Relaxed structures from a DFT study of the gas-phase reaction Hf(CH3)2Cp2 + SiH3OH → Hf(OSiH3)(CH3)2Cp + CpH; second reactant: a molecular model of a lone silanol, in its smallest model, surface modeled: silica

They can include metastable forms and fragments. Learned potentials proposed many of the starting structures.

A free molecule (7 C, 14 H, 1 Hf, 1 O and 1 Si atoms, singlet), relaxed in ωB97X-D3(BJ):
24
pbc="F F F"
Hf 0.192 -0.362 0.234
C -0.926 -2.033 1.197
H -0.3 -2.944 1.136
H -1.136 -1.849 2.265
H -1.889 -2.272 0.71
C 2.134 -0.361 1.327
H 2.883 0.339 0.917
H 2.021 -0.129 2.401
H 2.567 -1.377 1.254
C -0.241 1.986 -0.495
H 0.329 2.358 -1.347
C 0.138 2.075 0.87
H 1.051 2.528 1.254
C -0.873 1.452 1.644
H -0.865 1.333 2.728
C -1.876 0.977 0.763
H -2.779 0.441 1.052
C -1.486 1.308 -0.561
H -2.036 1.07 -1.472
O 0.613 -0.997 -1.564
Si 0.621 -0.911 -3.192
H -0.218 -1.992 -3.775
H 2.007 -1.041 -3.714
H 0.069 0.402 -3.633
